Relaxed surfaces of Rh2IrTe6 (C2/m)

Miller indices refer to the conventional cell with roughly a = 20.1 Å, b = 4.1 Å, c = 5.4 Å, beta = 90.3°. A slab's termination, or an adsorbate's site, needn't be the most stable one. Unless it was free, the lattice is the bulk crystal's, which may come from another functional.

A (20-1) slab (2 Ir, 4 Rh and 12 Te atoms), relaxed in RPBE with the first 6 atoms held:
18
Lattice="4.0806 0 0 2.0403 11.5306 0 0 0 22.6641" pbc="T T F"
Rh 4.081 7.418 9.766
Te 2.04 5.735 10.357
Te 2.04 0.065 10.692
Te 4.081 8.882 11.972
Te 4.081 3.212 12.307
Rh 2.04 1.529 12.898
Te 4.081 11.353 7.248
Te 4.081 5.829 7.509
Rh 2.04 4.219 8.255
Te 2.04 8.838 8.577
Te 4.081 2.66 8.813
Ir 2.04 11.524 9.033
Ir 2.04 8.954 13.631
Te 2.04 6.287 13.851
Te 4.081 0.109 14.087
Rh 4.081 4.729 14.409
Te 2.04 3.118 15.155
Te 4.081 9.125 15.416

A (20-1) slab (2 Ir, 4 Rh and 12 Te atoms), relaxed in RPBE with the first 9 atoms held:
18
Lattice="4.0806 0 0 2.0403 11.5306 0 0 0 22.6641" pbc="T T F"
Te 4.081 11.353 5.998
Te 4.081 5.829 6.259
Rh 2.04 4.219 7.005
Te 2.04 8.838 7.327
Te 4.081 2.66 7.563
Ir 2.04 11.524 7.783
Rh 4.081 7.418 8.516
Te 2.04 5.735 9.107
Te 2.04 0.065 9.442
Te 4.081 8.893 10.625
Te 4.081 3.037 10.968
Rh 2.04 1.447 11.658
Ir 2.04 8.889 12.294
Te 2.04 6.215 12.399
Te 4.081 0.022 12.86
Rh 4.081 4.665 13.016
Te 2.04 3.106 13.85
Te 4.081 8.999 14.083

A (20-1) slab with H added as an adsorbate (1 H, 4 Ir, 8 Rh and 24 Te atoms), relaxed in RPBE with the first 18 atoms held:
37
Lattice="8.1613 0 0 2.0403 11.5306 0 0 0 22.6641" pbc="T T F"
Te 4.081 11.353 5.998
Te 8.161 11.353 5.998
Te 4.081 5.829 6.259
Te 8.161 5.829 6.259
Rh 2.04 4.219 7.005
Rh 6.121 4.219 7.005
Te 2.04 8.838 7.327
Te 6.121 8.838 7.327
Te 4.081 2.66 7.563
Te 8.161 2.66 7.563
Ir 2.04 11.524 7.783
Ir 6.121 11.524 7.783
Rh 4.081 7.418 8.516
Rh 8.161 7.418 8.516
Te 2.04 5.735 9.107
Te 6.121 5.735 9.107
Te 2.04 0.065 9.442
Te 6.121 0.065 9.442
Te 4.078 8.891 10.642
Te 8.158 8.896 10.637
Te 4.079 3.042 10.934
Te 8.159 3.053 10.939
Rh 2.037 1.461 11.635
Rh 6.121 1.468 11.64
Te 2.054 6.198 12.32
Te 6.102 6.198 12.325
Ir 2.033 8.885 12.336
Ir 6.121 8.89 12.336
Te 0.04 0.055 12.815
Te 4.04 0.059 12.813
Rh 4.074 4.652 12.994
Rh 8.161 4.68 13.007
Te 2.031 3.126 13.842
Te 6.124 3.121 13.842
Te 8.158 8.878 14.144
Te 4.077 9.064 14.101
H 8.157 7.199 14.475

A (20-1) slab with H added as an adsorbate (1 H, 4 Ir, 8 Rh and 24 Te atoms), relaxed in RPBE with the first 18 atoms held:
37
Lattice="8.1613 0 0 2.0403 11.5306 0 0 0 22.6641" pbc="T T F"
Te 4.081 11.353 5.998
Te 8.161 11.353 5.998
Te 4.081 5.829 6.259
Te 8.161 5.829 6.259
Rh 2.04 4.219 7.005
Rh 6.121 4.219 7.005
Te 2.04 8.838 7.327
Te 6.121 8.838 7.327
Te 4.081 2.66 7.563
Te 8.161 2.66 7.563
Ir 2.04 11.524 7.783
Ir 6.121 11.524 7.783
Rh 4.081 7.418 8.516
Rh 8.161 7.418 8.516
Te 2.04 5.735 9.107
Te 6.121 5.735 9.107
Te 2.04 0.065 9.442
Te 6.121 0.065 9.442
Te 4.079 8.9 10.626
Te 8.163 8.903 10.626
Te 4.078 3.016 10.79
Te 8.159 3.068 10.921
Rh 2.043 1.488 11.613
Rh 6.114 1.487 11.613
Te 6.128 6.259 12.345
Ir 2.042 8.944 12.309
Ir 6.12 8.913 12.302
Te 2.033 6.272 12.356
Te 4.078 0.074 12.848
Te 8.158 0.096 12.833
Rh 8.161 4.705 12.95
Rh 4.08 4.772 12.991
Te 2.043 3.16 13.781
Te 6.116 3.159 13.78
Te 8.155 9.119 14.082
Te 4.088 9.152 14.074
H 4.083 5.392 14.434

A (20-1) slab with S added as an adsorbate (4 Ir, 8 Rh, 1 S and 24 Te atoms), relaxed in RPBE with the first 18 atoms held:
37
Lattice="8.1613 0 0 2.0403 11.5306 0 0 0 22.6641" pbc="T T F"
Te 4.081 11.353 5.998
Te 8.161 11.353 5.998
Te 4.081 5.829 6.259
Te 8.161 5.829 6.259
Rh 2.04 4.219 7.005
Rh 6.121 4.219 7.005
Te 2.04 8.838 7.327
Te 6.121 8.838 7.327
Te 4.081 2.66 7.563
Te 8.161 2.66 7.563
Ir 2.04 11.524 7.783
Ir 6.121 11.524 7.783
Rh 4.081 7.418 8.516
Rh 8.161 7.418 8.516
Te 2.04 5.735 9.107
Te 6.121 5.735 9.107
Te 2.04 0.065 9.442
Te 6.121 0.065 9.442
Te 4.074 8.895 10.64
Te 8.16 8.901 10.629
Te 4.083 3.002 10.958
Te 8.158 2.986 10.951
Rh 2.043 1.442 11.665
Rh 6.123 1.428 11.667
Te 1.992 6.18 12.192
Te 6.17 6.177 12.191
Ir 2.04 8.849 12.344
Ir 6.108 8.835 12.333
Te 8.14 0.009 12.86
Te 6.165 11.522 12.868
Rh 8.161 4.643 12.955
Rh 4.086 4.806 13.024
Te 2.046 3.132 13.832
Te 6.121 3.14 13.836
Te 4.078 8.617 14.141
Te 8.148 9.053 14.099
S 4.07 6.279 14.883

A (20-1) slab with S added as an adsorbate (4 Ir, 8 Rh, 1 S and 24 Te atoms), relaxed in RPBE with the first 18 atoms held:
37
Lattice="8.1613 0 0 2.0403 11.5306 0 0 0 22.6641" pbc="T T F"
Te 4.081 11.353 5.998
Te 8.161 11.353 5.998
Te 4.081 5.829 6.259
Te 8.161 5.829 6.259
Rh 2.04 4.219 7.005
Rh 6.121 4.219 7.005
Te 2.04 8.838 7.327
Te 6.121 8.838 7.327
Te 4.081 2.66 7.563
Te 8.161 2.66 7.563
Ir 2.04 11.524 7.783
Ir 6.121 11.524 7.783
Rh 4.081 7.418 8.516
Rh 8.161 7.418 8.516
Te 2.04 5.735 9.107
Te 6.121 5.735 9.107
Te 2.04 0.065 9.442
Te 6.121 0.065 9.442
Te 4.095 8.897 10.634
Te 8.175 8.909 10.646
Te 4.064 3.027 10.943
Te 8.132 3.054 10.943
Rh 2.016 1.463 11.641
Rh 6.113 1.459 11.645
Te 1.96 6.165 12.201
Ir 6.126 8.94 12.342
Ir 2.077 8.842 12.359
Te 6.193 6.304 12.631
Te 8.127 0.036 12.836
Te 4.082 0.071 12.822
Rh 4.033 4.758 13.012
Rh 8.143 4.655 13.075
Te 2.016 3.118 13.813
Te 6.092 3.089 13.856
Te 4.091 8.791 14.114
Te 8.192 9.064 14.135
S 4.653 6.282 14.683

A (20-1) slab (4 Ir, 8 Rh and 24 Te atoms), relaxed in RPBE with the first 18 atoms held:
36
Lattice="8.1613 0 0 2.0403 11.5306 0 0 0 22.6641" pbc="T T F"
Te 4.081 11.353 5.998
Te 8.161 11.353 5.998
Te 4.081 5.829 6.259
Te 8.161 5.829 6.259
Rh 2.04 4.219 7.005
Rh 6.121 4.219 7.005
Te 2.04 8.838 7.327
Te 6.121 8.838 7.327
Te 4.081 2.66 7.563
Te 8.161 2.66 7.563
Ir 2.04 11.524 7.783
Ir 6.121 11.524 7.783
Rh 4.081 7.418 8.516
Rh 8.161 7.418 8.516
Te 2.04 5.735 9.107
Te 6.121 5.735 9.107
Te 2.04 0.065 9.442
Te 6.121 0.065 9.442
Te 4.08 8.892 10.621
Te 8.16 8.892 10.621
Te 4.081 3.03 10.978
Te 8.158 3.03 10.975
Rh 2.039 1.441 11.665
Rh 6.12 1.439 11.666
Ir 2.039 8.882 12.287
Ir 6.12 8.883 12.289
Te 2.041 6.214 12.408
Te 6.119 6.214 12.411
Te 0.005 0.008 12.87
Te 4.074 0.007 12.869
Rh 4.08 4.662 13.023
Rh 8.161 4.662 13.019
Te 2.038 3.101 13.852
Te 6.121 3.099 13.852
Te 4.079 8.998 14.079
Te 8.161 8.968 14.079

A (100) slab (1 Ir, 2 Rh and 6 Te atoms), relaxed in RPBE:
9
Lattice="4.0806 0 0 0 5.4528 0 0 0 23.1966" pbc="T T F"
Te 0 1.482 7.331
Rh 2.04 2.766 8.473
Te 0 4.372 9.066
Te 2.04 1.544 10.74
Ir 0 0.019 11.598
Te 2.04 3.947 12.457
Te 0 1.119 14.13
Rh 2.04 2.725 14.724
Te 0 4.009 15.865

A (100) slab with H added as an adsorbate (1 H, 2 Ir, 4 Rh and 12 Te atoms), relaxed in RPBE with the first 10 atoms held:
19
Lattice="4.0806 5.4528 0 -4.0806 5.4528 0 0 0 23.1966" pbc="T T F"
Te 0 1.482 6.081
Te 0 6.935 6.081
Rh -2.04 2.766 7.223
Rh 2.04 2.766 7.223
Te 0 4.372 7.816
Te 0 9.825 7.816
Te -2.04 6.997 9.49
Te 2.04 6.997 9.49
Ir 0 0.019 10.348
Ir 0 5.472 10.348
Te -2.04 3.946 11.178
Te 2.04 3.941 11.193
Te -0.03 1.103 12.872
Te 0.029 6.556 12.872
Rh -2.04 2.752 13.466
Rh -2.041 8.13 13.575
Te -0.027 4.073 14.6
Te 0.027 9.525 14.599
H -2.043 7.39 14.978

A (100) slab with H added as an adsorbate (1 H, 2 Ir, 4 Rh and 12 Te atoms), relaxed in RPBE with the first 10 atoms held:
19
Lattice="4.0806 5.4528 0 -4.0806 5.4528 0 0 0 23.1966" pbc="T T F"
Te 0 1.482 6.081
Te 0 6.935 6.081
Rh -2.04 2.766 7.223
Rh 2.04 2.766 7.223
Te 0 4.372 7.816
Te 0 9.825 7.816
Te -2.04 6.997 9.49
Te 2.04 6.997 9.49
Ir 0 0.019 10.348
Ir 0 5.472 10.348
Te -2.034 3.954 11.239
Te 2.034 3.954 11.239
Te 0 1.132 12.842
Te 0 6.603 12.853
Rh -2.028 8.157 13.481
Rh 2.028 8.157 13.481
Te 0 9.438 14.615
Te 0 3.689 15.057
H 0 2.279 16.006

A (100) slab with S added as an adsorbate (2 Ir, 4 Rh, 1 S and 12 Te atoms), relaxed in RPBE with the first 10 atoms held:
19
Lattice="4.0806 5.4528 0 -4.0806 5.4528 0 0 0 23.1966" pbc="T T F"
Te 0 1.482 6.081
Te 0 6.935 6.081
Rh -2.04 2.766 7.223
Rh 2.04 2.766 7.223
Te 0 4.372 7.816
Te 0 9.825 7.816
Te -2.04 6.997 9.49
Te 2.04 6.997 9.49
Ir 0 0.019 10.348
Ir 0 5.472 10.348
Te -2.027 3.95 11.227
Te 2.035 3.947 11.221
Te -0.028 1.107 12.813
Te -0.006 6.568 12.884
Rh 2.039 2.731 13.527
Rh 2.032 8.171 13.489
Te 0.025 9.541 14.558
Te -0.059 3.857 14.924
S 1.37 2.075 15.746

A (100) slab with S added as an adsorbate (2 Ir, 4 Rh, 1 S and 12 Te atoms), relaxed in RPBE with the first 10 atoms held:
19
Lattice="4.0806 5.4528 0 -4.0806 5.4528 0 0 0 23.1966" pbc="T T F"
Te 0 1.482 6.081
Te 0 6.935 6.081
Rh -2.04 2.766 7.223
Rh 2.04 2.766 7.223
Te 0 4.372 7.816
Te 0 9.825 7.816
Te -2.04 6.997 9.49
Te 2.04 6.997 9.49
Ir 0 0.019 10.348
Ir 0 5.472 10.348
Te 2.04 3.955 11.189
Te -2.04 3.951 11.268
Te -0.003 1.103 12.859
Te 0.003 6.556 12.859
Rh 2.04 2.743 13.463
Rh 2.04 8.154 13.531
Te 0.033 3.965 14.742
Te -0.033 9.417 14.742
S -2.04 7.837 15.814

A (20-1) slab (2 Ir, 4 Rh and 12 Te atoms), relaxed in RPBE with the first 10 atoms held:
18
Lattice="4.0806 0 0 2.0403 11.5306 0 0 0 22.6641" pbc="T T F"
Te 4.081 11.353 5.998
Te 4.081 5.829 6.259
Rh 2.04 4.219 7.005
Te 2.04 8.838 7.327
Te 4.081 2.66 7.563
Ir 2.04 11.524 7.783
Rh 4.081 7.418 8.516
Te 2.04 5.735 9.107
Te 2.04 0.065 9.442
Te 4.081 8.882 10.722
Te 4.081 3.041 10.971
Rh 2.04 1.451 11.661
Te 2.04 6.204 12.433
Ir 2.04 8.886 12.38
Te 4.081 0.041 12.886
Rh 4.081 4.651 13.035
Te 2.04 3.095 13.864
Te 4.081 9.028 14.163

A (20-1) slab with H added as an adsorbate (1 H, 4 Ir, 8 Rh and 24 Te atoms), relaxed in RPBE with the first 20 atoms held:
37
Lattice="8.1613 0 0 2.0403 11.5306 0 0 0 22.6641" pbc="T T F"
Te 4.081 11.353 5.998
Te 8.161 11.353 5.998
Te 4.081 5.829 6.259
Te 8.161 5.829 6.259
Rh 2.04 4.219 7.005
Rh 6.121 4.219 7.005
Te 2.04 8.838 7.327
Te 6.121 8.838 7.327
Te 4.081 2.66 7.563
Te 8.161 2.66 7.563
Ir 2.04 11.524 7.783
Ir 6.121 11.524 7.783
Rh 4.081 7.418 8.516
Rh 8.161 7.418 8.516
Te 2.04 5.735 9.107
Te 6.121 5.735 9.107
Te 2.04 0.065 9.442
Te 6.121 0.065 9.442
Te 4.081 8.882 10.722
Te 8.161 8.882 10.722
Te 4.079 3.061 10.941
Te 8.163 3.056 10.939
Rh 2.042 1.471 11.642
Rh 6.121 1.468 11.636
Te 2.029 6.191 12.368
Te 6.132 6.191 12.365
Ir 2.04 8.904 12.408
Ir 6.12 8.9 12.409
Te 4.122 0.067 12.827
Te 8.124 0.071 12.824
Rh 8.159 4.64 13.024
Rh 4.083 4.66 13.025
Te 2.046 3.105 13.858
Te 6.115 3.11 13.858
Te 4.08 8.75 14.212
Te 8.16 9.114 14.17
H 4.083 10.352 14.784

A (20-1) slab with H added as an adsorbate (1 H, 4 Ir, 8 Rh and 24 Te atoms), relaxed in RPBE with the first 20 atoms held:
37
Lattice="8.1613 0 0 2.0403 11.5306 0 0 0 22.6641" pbc="T T F"
Te 4.081 11.353 5.998
Te 8.161 11.353 5.998
Te 4.081 5.829 6.259
Te 8.161 5.829 6.259
Rh 2.04 4.219 7.005
Rh 6.121 4.219 7.005
Te 2.04 8.838 7.327
Te 6.121 8.838 7.327
Te 4.081 2.66 7.563
Te 8.161 2.66 7.563
Ir 2.04 11.524 7.783
Ir 6.121 11.524 7.783
Rh 4.081 7.418 8.516
Rh 8.161 7.418 8.516
Te 2.04 5.735 9.107
Te 6.121 5.735 9.107
Te 2.04 0.065 9.442
Te 6.121 0.065 9.442
Te 4.081 8.882 10.722
Te 8.161 8.882 10.722
Te 4.079 3.018 10.79
Te 8.161 3.073 10.916
Rh 2.043 1.492 11.614
Rh 6.117 1.491 11.613
Te 2.033 6.266 12.386
Te 6.128 6.251 12.371
Ir 2.041 8.945 12.396
Ir 6.12 8.912 12.392
Te 4.08 0.099 12.868
Te 8.16 0.121 12.852
Rh 8.162 4.695 12.96
Rh 4.08 4.765 13.009
Te 2.042 3.155 13.791
Te 6.118 3.155 13.79
Te 4.087 9.174 14.154
Te 8.156 9.158 14.16
H 4.086 5.367 14.458

A (20-1) slab with OH added as an adsorbate (1 H, 4 Ir, 1 O, 8 Rh and 24 Te atoms), relaxed in RPBE with the first 20 atoms held:
38
Lattice="8.1613 0 0 2.0403 11.5306 0 0 0 22.6641" pbc="T T F"
Te 4.081 11.353 5.998
Te 8.161 11.353 5.998
Te 4.081 5.829 6.259
Te 8.161 5.829 6.259
Rh 2.04 4.219 7.005
Rh 6.121 4.219 7.005
Te 2.04 8.838 7.327
Te 6.121 8.838 7.327
Te 4.081 2.66 7.563
Te 8.161 2.66 7.563
Ir 2.04 11.524 7.783
Ir 6.121 11.524 7.783
Rh 4.081 7.418 8.516
Rh 8.161 7.418 8.516
Te 2.04 5.735 9.107
Te 6.121 5.735 9.107
Te 2.04 0.065 9.442
Te 6.121 0.065 9.442
Te 4.081 8.882 10.722
Te 8.161 8.882 10.722
Te 4.079 2.958 11.013
Te 8.167 2.987 11.057
Rh 2.042 1.393 11.702
Rh 6.124 1.404 11.699
Te 2.066 6.099 12.221
Te 6.106 6.098 12.225
Ir 2.021 8.786 12.423
Ir 6.143 8.787 12.419
Te 2.045 11.504 12.896
Te 6.124 11.499 12.895
Rh 4.084 4.615 13.025
Rh 8.168 4.666 13.063
Te 2.051 3.077 13.904
Te 6.118 3.08 13.908
Te 4.085 8.364 14.149
Te 8.166 8.708 14.179
O 8.277 6.709 14.805
H 7.655 6.621 15.551

A (20-1) slab with OH added as an adsorbate (1 H, 4 Ir, 1 O, 8 Rh and 24 Te atoms), relaxed in RPBE with the first 20 atoms held:
38
Lattice="8.1613 0 0 2.0403 11.5306 0 0 0 22.6641" pbc="T T F"
Te 4.081 11.353 5.998
Te 8.161 11.353 5.998
Te 4.081 5.829 6.259
Te 8.161 5.829 6.259
Rh 2.04 4.219 7.005
Rh 6.121 4.219 7.005
Te 2.04 8.838 7.327
Te 6.121 8.838 7.327
Te 4.081 2.66 7.563
Te 8.161 2.66 7.563
Ir 2.04 11.524 7.783
Ir 6.121 11.524 7.783
Rh 4.081 7.418 8.516
Rh 8.161 7.418 8.516
Te 2.04 5.735 9.107
Te 6.121 5.735 9.107
Te 2.04 0.065 9.442
Te 6.121 0.065 9.442
Te 4.081 8.882 10.722
Te 8.161 8.882 10.722
Te 4.082 3.066 10.933
Te 8.17 3.067 10.945
Rh 2.04 1.472 11.635
Rh 6.126 1.481 11.635
Te 2.056 6.193 12.367
Te 6.105 6.187 12.369
Ir 2.026 8.904 12.424
Ir 6.126 8.897 12.424
Te 0.037 0.072 12.837
Te 4.053 0.073 12.811
Rh 4.077 4.636 13.03
Rh 8.165 4.667 13.03
Te 2.032 3.112 13.861
Te 6.131 3.105 13.86
Te 8.152 8.611 14.186
Te 4.074 9.156 14.174
H 7.663 10.931 15.03
O 8.132 10.182 15.451

A (20-1) slab (4 Ir, 8 Rh and 24 Te atoms), relaxed in RPBE with the first 20 atoms held:
36
Lattice="8.1613 0 0 2.0403 11.5306 0 0 0 22.6641" pbc="T T F"
Te 4.081 11.353 5.998
Te 8.161 11.353 5.998
Te 4.081 5.829 6.259
Te 8.161 5.829 6.259
Rh 2.04 4.219 7.005
Rh 6.121 4.219 7.005
Te 2.04 8.838 7.327
Te 6.121 8.838 7.327
Te 4.081 2.66 7.563
Te 8.161 2.66 7.563
Ir 2.04 11.524 7.783
Ir 6.121 11.524 7.783
Rh 4.081 7.418 8.516
Rh 8.161 7.418 8.516
Te 2.04 5.735 9.107
Te 6.121 5.735 9.107
Te 2.04 0.065 9.442
Te 6.121 0.065 9.442
Te 4.081 8.882 10.722
Te 8.161 8.882 10.722
Te 4.08 3.053 10.957
Te 8.16 3.053 10.959
Rh 2.04 1.462 11.654
Rh 6.12 1.463 11.654
Te 2.039 6.218 12.435
Te 6.121 6.219 12.437
Ir 2.041 8.899 12.384
Ir 6.12 8.9 12.384
Te 4.077 0.058 12.88
Te 8.164 0.057 12.881
Rh 4.08 4.66 13.023
Rh 8.161 4.66 13.025
Te 2.039 3.106 13.856
Te 6.12 3.105 13.855
Te 4.08 9.069 14.163
Te 8.161 9.058 14.165

A (100) slab with H added as an adsorbate (1 H, 2 Ir, 4 Rh and 12 Te atoms), relaxed in RPBE with the first 12 atoms held:
19
Lattice="4.0806 5.4528 0 -4.0806 5.4528 0 0 0 23.1966" pbc="T T F"
Te 0 1.482 6.081
Te 0 6.935 6.081
Rh -2.04 2.766 7.223
Rh 2.04 2.766 7.223
Te 0 4.372 7.816
Te 0 9.825 7.816
Te -2.04 6.997 9.49
Te 2.04 6.997 9.49
Ir 0 0.019 10.348
Ir 0 5.472 10.348
Te -2.04 3.947 11.207
Te 2.04 3.947 11.207
Te 0 1.138 12.832
Te 0 6.602 12.845
Rh -2.027 8.164 13.461
Rh 2.027 8.164 13.461
Te 0 9.447 14.593
Te 0.001 3.697 15.05
H 0 2.28 15.988

A (100) slab with OH added as an adsorbate (1 H, 2 Ir, 1 O, 4 Rh and 12 Te atoms), relaxed in RPBE with the first 12 atoms held:
20
Lattice="4.0806 5.4528 0 -4.0806 5.4528 0 0 0 23.1966" pbc="T T F"
Te 0 1.482 6.081
Te 0 6.935 6.081
Rh -2.04 2.766 7.223
Rh 2.04 2.766 7.223
Te 0 4.372 7.816
Te 0 9.825 7.816
Te -2.04 6.997 9.49
Te 2.04 6.997 9.49
Ir 0 0.019 10.348
Ir 0 5.472 10.348
Te -2.04 3.947 11.207
Te 2.04 3.947 11.207
Te -0.037 1.134 12.845
Te 0.034 6.587 12.846
Rh -2.041 2.773 13.48
Rh 2.039 2.727 13.553
Te -0.044 4.139 14.58
Te 0.041 9.592 14.58
O -2.048 7.064 15.322
H -2.049 7.672 16.081

A (100) slab with OH added as an adsorbate (1 H, 2 Ir, 1 O, 4 Rh and 12 Te atoms), relaxed in RPBE with the first 12 atoms held:
20
Lattice="4.0806 5.4528 0 -4.0806 5.4528 0 0 0 23.1966" pbc="T T F"
Te 0 1.482 6.081
Te 0 6.935 6.081
Rh -2.04 2.766 7.223
Rh 2.04 2.766 7.223
Te 0 4.372 7.816
Te 0 9.825 7.816
Te -2.04 6.997 9.49
Te 2.04 6.997 9.49
Ir 0 0.019 10.348
Ir 0 5.472 10.348
Te -2.04 3.947 11.207
Te 2.04 3.947 11.207
Te -0.001 1.116 12.849
Te -0.007 6.547 12.875
Rh -2.041 8.166 13.459
Rh 2.033 8.168 13.459
Te -0.005 9.453 14.56
Te -0.007 3.832 14.837
O 0.05 2.277 16.212
H -0.794 2.306 16.698
